Relaxed crystal structures

V16CuGa7C8 (P-6m2), no spin, relaxed in r2SCAN:
{"group": "P-6m2", "cell": {"a": 5.821, "c": 12.808}, "sites": [["Cu", "1a", 0, 0, 0], ["Ga", "3j", 0.5003, 0.4997, 0], ["Ga", "1f", "2/3", "1/3", 0.5], ["Ga", "3k", 0.1662, 0.8338, 0.5], ["V", "2i", "2/3", "1/3", 0.1648], ["V", "6n", 0.1658, 0.8342, 0.1648], ["V", "2g", 0, 0, 0.3354], ["V", "6n", 0.4998, 0.5002, 0.3359], ["C", "2h", "1/3", "2/3", 0.2487], ["C", "6n", 0.833, 0.167, 0.2498]]}

V2GaC (P63/mmc), relaxed in revTPSS:
{"group": "P6_3/mmc", "cell": {"a": 2.901, "c": 12.787}, "sites": [["V", "4f", "1/3", "2/3", 0.5865], ["Ga", "2c", "1/3", "2/3", 0.25], ["C", "2a", 0, 0, 0]]}
